Relaxed surfaces of MgHfGd2O6 (Ibca)

Miller indices refer to the conventional cell with roughly a = 10.3 Å, b = 10.3 Å, c = 10.3 Å. A slab's termination, or an adsorbate's site, needn't be the most stable one. Unless it was free, the lattice is the bulk crystal's, which may come from another functional.

A (111) slab (32 Gd, 16 Hf, 16 Mg and 96 O atoms), relaxed in r2SCAN:
160
Lattice="14.4866 0 0 7.1768 12.7508 0 0 0 26.673" pbc="T T F"
O 11.164 2.259 7.822
O 14.598 2.348 7.806
O 9.202 12.131 7.946
O 20.167 12.189 7.971
O 7.188 8.623 8.157
O 3.844 2.096 8.345
O 9.117 5.492 8.343
O 5.915 5.812 8.304
Mg 0.289 0.418 8.378
O 7.242 2.316 8.451
O 12.47 5.523 8.451
O 18.462 8.565 8.507
O 12.58 12.447 8.529
Gd 9.242 3.178 8.558
Gd 1.887 3.176 8.741
Gd 5.476 3.594 8.667
Gd 8.928 10.035 8.73
Hf 11.402 0.454 8.769
Gd 12.947 3.363 8.802
Hf 7.63 6.771 8.799
Gd 20.029 10.11 8.942
Mg 4.215 6.675 9
Gd 16.644 9.692 9.012
Hf 3.519 0.197 9.071
Mg 7.282 0.393 9.112
Mg 10.867 6.526 9.129
Gd 12.801 10.319 9.139
O 15.654 7.624 9.203
Hf 14.034 6.467 9.386
O 12.643 8.021 9.405
O 14.898 11.11 9.38
O 9.451 0.987 9.509
O 3.538 4.716 9.549
O 9.423 7.907 9.532
O 18.122 11.325 9.584
O 14.835 4.59 9.683
O 1.681 1.284 9.821
O 10.73 10.778 9.814
O 12.627 1.336 9.947
O 7.455 10.831 10.064
O 9.382 3.648 10.741
O 7.208 6.577 10.761
O 5.772 3.708 10.862
O 3.941 6.893 10.984
O 3.996 0.33 11.125
O 7.11 0.318 11.214
O 12.547 3.911 11.235
O 11.057 6.311 11.214
O 16.415 9.735 11.24
O 19.766 9.768 11.285
O 13.094 10.242 11.321
O 14.195 6.594 11.397
Hf 3.991 4.787 11.574
Gd 16.357 7.483 11.557
Hf 14.928 11.159 11.627
Gd 9.01 1.573 11.661
Gd 9.118 7.496 11.722
Gd 12.486 8.084 11.734
Mg 18.249 11.047 11.702
Mg 14.544 4.567 11.848
Mg 10.835 11.089 11.832
Gd 2.096 1.302 11.997
Hf 10.763 4.435 12.03
Mg 7.242 4.637 11.955
Gd 5.501 1.753 12.053
Gd 12.817 1.784 12.095
Gd 5.68 7.752 12.103
Hf 7.019 10.815 12.057
O 8.834 11.806 12.284
O 20.02 12.231 12.326
O 14.856 2.646 12.419
O 3.611 2.977 12.439
O 16.631 5.357 12.362
O 16.668 12.195 12.383
O 7.585 8.898 12.638
O 10.626 8.929 12.643
O 10.745 2.365 12.815
O 8.907 5.47 12.774
O 5.465 5.524 12.886
O 7.384 2.73 13.029
O 14.546 10.837 13.644
O 16.464 8.042 13.787
O 13.022 8.097 13.899
O 11.184 11.202 13.858
O 11.303 4.638 14.03
O 14.345 4.669 14.035
O 18.318 10.59 14.234
O 1.91 1.335 14.347
O 5.261 1.372 14.29
O 5.298 8.21 14.311
O 7.074 10.92 14.254
O 13.095 1.76 14.389
Hf 14.91 2.751 14.616
Gd 16.249 5.815 14.57
Hf 11.167 9.132 14.643
Gd 9.112 11.783 14.578
Gd 16.428 11.814 14.62
Mg 14.687 8.929 14.718
Gd 19.833 12.265 14.676
Mg 11.094 2.478 14.841
Mg 7.385 8.999 14.825
Gd 9.443 5.482 14.939
Hf 7.001 2.408 15.046
Mg 3.68 2.52 14.971
Gd 12.811 6.071 14.951
Gd 12.92 11.994 15.012
Gd 5.572 6.084 15.116
Hf 17.938 8.78 15.099
O 7.734 6.972 15.276
O 8.835 3.325 15.352
O 2.163 3.799 15.388
O 5.514 3.831 15.433
O 9.382 9.656 15.438
O 7.642 0.498 15.459
O 10.756 0.485 15.548
O 10.872 7.256 15.459
O 17.989 6.673 15.689
O 16.158 9.858 15.811
O 14.721 6.99 15.912
O 12.547 9.919 15.932
O 14.475 2.736 16.609
O 9.302 12.23 16.726
O 11.199 2.789 16.859
O 20.248 12.283 16.852
O 7.094 8.977 16.99
O 3.808 2.242 17.089
O 12.506 5.66 17.141
O 18.391 8.85 17.124
O 12.479 12.579 17.164
O 7.032 2.456 17.293
O 9.286 5.546 17.268
Hf 7.895 7.099 17.287
Gd 9.128 3.248 17.534
O 6.275 5.943 17.47
Mg 11.062 7.041 17.544
Mg 7.47 0.423 17.561
Hf 11.233 0.619 17.602
Gd 16.386 3.457 17.731
Gd 5.286 3.875 17.661
Mg 17.715 6.892 17.673
Hf 3.351 0.362 17.904
Gd 13.001 3.532 17.943
Hf 14.299 6.796 17.874
Gd 8.983 10.204 17.871
Gd 20.042 10.391 17.932
Gd 16.453 9.972 18.006
O 9.35 1.119 18.144
Gd 12.687 10.389 18.116
O 3.467 5.002 18.166
O 9.459 8.043 18.222
O 14.688 11.251 18.222
Mg 14.464 0.398 18.295
O 12.813 8.074 18.33
O 18.085 11.47 18.328
O 16.015 7.755 18.369
O 14.742 4.943 18.516
O 1.762 1.378 18.702
O 12.727 1.435 18.727
O 7.332 11.219 18.867
O 10.765 11.307 18.851

A (111) slab (48 Gd, 24 Hf, 24 Mg and 144 O atoms), relaxed in r2SCAN with the first 80 atoms held:
240
Lattice="14.4866 0 0 7.1768 12.7508 0 0 0 32.634" pbc="T T F"
O 14.483 10.908 13.651
O 13.025 8.001 13.883
O 16.44 8.023 13.857
O 11.188 11.193 13.874
O 11.257 4.697 14.041
O 14.327 4.645 14.116
O 18.278 10.597 14.101
O 5.258 8.209 14.218
O 1.901 1.335 14.311
O 5.316 1.351 14.281
O 7.087 10.907 14.288
O 13.083 1.738 14.356
Hf 14.888 2.721 14.604
Hf 11.233 9.096 14.604
Gd 9.137 11.813 14.608
Gd 16.38 11.813 14.608
Gd 16.22 5.864 14.669
Gd 19.809 12.239 14.669
Mg 3.755 2.567 14.827
Mg 10.998 2.567 14.827
Mg 7.343 8.942 14.827
Mg 14.586 8.942 14.827
Hf 7.108 2.413 15.05
Gd 9.364 5.646 14.984
Gd 5.549 6.072 15.046
Gd 12.792 6.072 15.046
Hf 17.94 8.789 15.05
Gd 12.952 12.021 14.984
O 8.913 3.396 15.297
O 5.608 3.799 15.342
O 2.193 3.783 15.372
O 7.599 6.978 15.365
O 9.428 9.676 15.435
O 7.668 0.489 15.537
O 10.739 0.437 15.612
O 10.895 7.288 15.553
O 17.985 6.692 15.779
O 12.732 9.861 15.796
O 16.147 9.884 15.771
O 14.689 6.977 16.003
O 14.55 2.475 16.631
O 9.197 12.342 16.838
O 11.254 2.761 16.855
O 20.268 12.319 16.863
O 18.5 9.015 17.022
O 3.858 2.165 17.081
O 7.084 8.964 17.097
O 12.501 12.527 17.199
O 7.153 2.474 17.269
O 9.144 5.653 17.292
O 12.559 5.669 17.262
O 5.839 6.056 17.337
Hf 11.299 0.664 17.584
Gd 1.96 3.381 17.588
Gd 9.204 3.381 17.588
Gd 5.389 3.806 17.65
Hf 7.645 7.039 17.584
Gd 8.977 10.182 17.65
Mg 7.409 0.51 17.807
Mg 14.653 0.51 17.807
Mg 10.998 6.885 17.807
Mg 18.241 6.885 17.807
Hf 3.519 0.356 18.03
Gd 13.019 3.589 17.965
Hf 14.351 6.731 18.03
Gd 16.607 9.964 17.965
Gd 12.792 10.39 18.026
Gd 20.035 10.39 18.026
O 16.156 7.714 18.278
O 12.852 8.118 18.323
O 14.842 11.296 18.346
O 9.494 1.244 18.416
O 9.437 8.102 18.353
O 14.911 4.807 18.518
O 18.138 11.606 18.533
O 3.496 4.755 18.593
O 12.799 1.429 18.777
O 1.727 1.452 18.751
O 10.742 11.01 18.76
O 7.446 11.296 18.983
O 11.152 2.259 7.828
O 14.578 2.344 7.801
O 9.196 12.136 7.94
O 20.164 12.189 7.985
O 7.178 8.634 8.142
O 3.832 2.091 8.331
O 9.109 5.485 8.308
O 5.891 5.812 8.294
Mg 0.284 0.42 8.363
O 7.229 2.317 8.438
O 12.483 5.519 8.44
O 18.471 8.565 8.526
O 12.573 12.441 8.522
Gd 9.226 3.18 8.558
Gd 1.874 3.171 8.724
Gd 5.461 3.59 8.666
Gd 8.924 10.036 8.714
Hf 11.383 0.445 8.772
Gd 12.931 3.357 8.809
Hf 7.62 6.771 8.752
Mg 4.181 6.666 9.005
Gd 20.026 10.117 8.963
Hf 3.515 0.197 9.066
Mg 7.277 0.389 9.098
Mg 10.861 6.501 9.098
Gd 16.649 9.673 9.051
Gd 12.791 10.313 9.142
O 15.696 7.583 9.221
Hf 14.058 6.449 9.38
O 12.686 8.017 9.4
O 14.889 11.092 9.388
O 9.429 0.983 9.486
O 9.436 7.905 9.475
O 3.518 4.695 9.567
O 18.112 11.32 9.604
O 14.828 4.565 9.694
O 1.674 1.286 9.816
O 10.719 10.78 9.817
O 12.593 1.337 9.955
O 7.474 10.806 10.089
O 7.223 6.584 10.71
O 9.333 3.672 10.756
O 5.757 3.683 10.856
O 3.909 6.882 10.988
O 3.993 0.341 11.122
O 7.102 0.315 11.187
O 11.041 6.308 11.179
O 12.522 3.923 11.261
O 16.388 9.718 11.276
O 19.773 9.775 11.294
O 13.071 10.233 11.331
O 14.202 6.572 11.393
Gd 9.009 1.567 11.642
Hf 3.974 4.776 11.593
Gd 16.343 7.466 11.609
Hf 14.907 11.163 11.623
Gd 9.117 7.511 11.671
Gd 12.492 8.045 11.711
Mg 18.241 11.013 11.788
Mg 10.852 11.096 11.836
Mg 7.274 4.616 11.918
Mg 14.525 4.567 11.871
Gd 2.095 1.304 11.991
Gd 5.69 7.736 12.043
Gd 5.525 1.748 12.056
Gd 12.797 1.791 12.094
Hf 10.73 4.458 12.061
Hf 7.034 10.807 12.077
O 8.845 11.809 12.318
O 14.846 2.652 12.422
O 16.634 5.357 12.431
O 16.639 12.198 12.373
O 20.045 12.233 12.35
O 3.634 2.97 12.533
O 7.591 8.885 12.648
O 10.645 8.9 12.646
O 10.726 2.379 12.818
O 5.479 5.514 12.808
O 8.887 5.53 12.777
O 7.431 2.694 13
O 7.322 6.758 19.634
O 9.273 3.938 19.826
O 4.026 7.074 19.816
O 5.865 3.922 19.857
O 4.107 0.553 19.988
O 7.161 0.567 19.986
O 11.118 6.482 20.101
O 12.605 4.096 20.203
O 14.393 6.8 20.212
O 16.37 9.971 20.284
O 19.777 10.005 20.261
O 13.084 10.394 20.316
Gd 16.442 7.661 20.54
Gd 9.063 1.716 20.591
Hf 4.022 4.994 20.573
Gd 9.227 7.705 20.578
Gd 12.658 8.148 20.643
Hf 14.895 11.396 20.557
Mg 7.479 4.836 20.716
Mg 14.714 4.886 20.763
Mg 11.077 11.107 20.798
Mg 18.175 11.19 20.846
Gd 2.26 1.408 20.923
Gd 5.636 1.942 20.963
Gd 12.896 1.987 21.025
Hf 10.779 4.677 21.041
Gd 5.743 7.885 20.992
Hf 7.022 11.041 21.011
O 15.037 2.881 21.241
O 8.859 11.97 21.303
O 16.642 12.428 21.34
O 16.717 5.529 21.373
O 7.651 9.137 21.447
O 20.028 12.485 21.358
O 3.712 3.144 21.455
O 10.759 9.111 21.512
O 10.843 2.571 21.646
O 8.996 5.769 21.778
O 7.529 2.869 21.924
O 5.419 5.78 21.878
O 14.455 11.397 22.545
O 16.646 8.115 22.679
O 13.079 8.167 22.818
O 11.21 11.423 22.817
O 14.411 4.887 22.94
O 18.303 10.883 23.03
O 11.234 4.757 23.066
O 5.323 8.47 23.148
O 2.067 1.435 23.234
O 5.316 1.547 23.159
O 7.041 11.111 23.246
Hf 15.181 3.003 23.254
O 13.543 1.87 23.413
Mg 3.892 2.951 23.536
Mg 7.476 9.063 23.536
Gd 9.139 11.89 23.492
Mg 10.571 2.787 23.629
Hf 11.237 9.255 23.568
Gd 19.767 12.53 23.583
Gd 16.389 12.086 23.671
Gd 16.308 6.095 23.825
Hf 7.132 2.681 23.882
Gd 12.879 6.282 23.91
Hf 17.856 9.008 23.862
Gd 13.005 12.167 23.92
Gd 9.291 5.863 23.968
O 10.767 0.887 24.108
Gd 5.526 6.273 24.076
O 9.356 9.762 24.112
O 2.269 3.933 24.194
O 7.524 7.135 24.196
O 8.861 3.641 24.34
O 5.644 3.967 24.326
O 10.921 7.361 24.303
Mg 14.469 9.033 24.271
O 7.574 0.819 24.492
O 16.251 10.014 24.649
O 12.733 10.067 24.694
O 14.661 7.109 24.833
O 18.087 7.193 24.806
